Relaxed structures: P42/n Nb3Si(100) on Fm-3m Li3Sb(100)

2 cells of Nb3Si(100) on 5 of Li3Sb(100), with [001] along [01-3]; the film is strained by +1.1% and −0.6% in the plane and −0.2% along its normal. The learned potential PET-MAD placed the film on the substrate, for up to three pairs of terminations. DFT then relaxed up to 6 Å on each side of the interface, with the rest of the substrate held and the rest of the film rigid, and the same atoms of each slab alone.

The strained slab of P42/n Nb3Si(100) alone (72 Nb and 24 Si atoms), relaxed in r2SCAN+rVV10:
96
Lattice="4.6144 9.2287 0 -9.2287 4.6144 0 0 0 28" pbc="T T F"
Si -2.09 3.72 6.589
Si 0.219 8.334 6.589
Nb 0.544 3.422 7.064
Nb 2.852 8.035 7.065
Nb -1.084 6.053 7.314
Nb 1.223 10.668 7.314
Nb 0.433 0.888 7.942
Nb 2.739 5.5 7.942
Nb -5.893 6.593 7.937
Nb -3.585 11.205 7.938
Si -3.285 7.131 8.282
Si -0.977 11.745 8.283
Nb -3.829 4.559 8.405
Nb -1.522 9.173 8.405
Nb -1.308 3.061 9.003
Nb 0.999 7.675 9.003
Si 0.443 5.047 9.076
Si 2.751 9.662 9.075
Nb -6.958 4.458 9.515
Nb -4.65 9.072 9.515
Nb -7.421 7.564 9.722
Nb -5.114 12.178 9.722
Nb -1.51 6.327 10.143
Nb 0.798 10.94 10.142
Nb -4.61 6.287 10.581
Nb -2.302 10.902 10.582
Si -2.814 4.155 10.789
Si -0.507 8.77 10.789
Nb -0.285 1.196 10.941
Nb 2.022 5.811 10.941
Nb -0.229 4.204 11.651
Si -6.934 5.902 11.691
Nb 2.078 8.818 11.651
Si -4.627 10.517 11.691
Nb -5.096 3.76 11.832
Nb -2.789 8.374 11.832
Nb -5.921 8.329 12.307
Nb -3.613 12.943 12.307
Nb -2.267 2.453 12.806
Nb 0.041 7.068 12.806
Nb -2.786 5.606 12.927
Nb -0.479 10.22 12.927
Si 1.374 4.922 13.528
Si 3.681 9.536 13.528
Nb 0.767 2.308 13.628
Nb 3.074 6.923 13.628
Nb -5.775 5.609 13.953
Nb -3.468 10.223 13.953
Si -4.049 7.658 14.054
Si -1.742 12.272 14.054
Nb -1.019 4.72 14.65
Nb 1.288 9.334 14.65
Nb -3.843 3.24 14.768
Nb -1.536 7.855 14.768
Nb -6.179 8.45 15.274
Nb -3.871 13.064 15.274
Nb -1.122 1.786 15.738
Nb 1.185 6.4 15.738
Si -7.469 6.178 15.887
Si -5.162 10.792 15.887
Nb -3.694 5.96 15.963
Nb -1.387 10.574 15.963
Nb -6.022 4.082 16.676
Nb -3.715 8.696 16.676
Si -2.234 3.847 16.788
Si 0.074 8.461 16.788
Nb 0.643 3.65 16.934
Nb 2.95 8.264 16.934
Nb -1.227 6.172 17.443
Nb 1.08 10.786 17.443
Nb -5.88 6.808 17.903
Nb -3.573 11.422 17.903
Nb -8.676 5.324 18.022
Nb -6.369 9.938 18.022
Si -3.367 7.011 18.594
Si -1.06 11.625 18.594
Nb -3.934 4.456 18.689
Nb -1.627 9.07 18.689
Nb -1.26 3.163 19.117
Nb 1.047 7.778 19.117
Si 0.457 5.174 19.168
Si 2.764 9.789 19.168
Nb -6.807 4.43 19.762
Nb -7.461 7.59 19.829
Nb -4.5 9.045 19.762
Nb -5.154 12.204 19.829
Nb -1.583 6.292 20.367
Nb 0.725 10.907 20.367
Nb -4.818 6.19 20.596
Nb -2.511 10.804 20.596
Nb 0.006 1.073 20.9
Nb 2.313 5.687 20.9
Si -2.894 4.118 21.083
Si -0.586 8.733 21.083
Nb -0.221 3.989 21.416
Nb 2.086 8.603 21.416
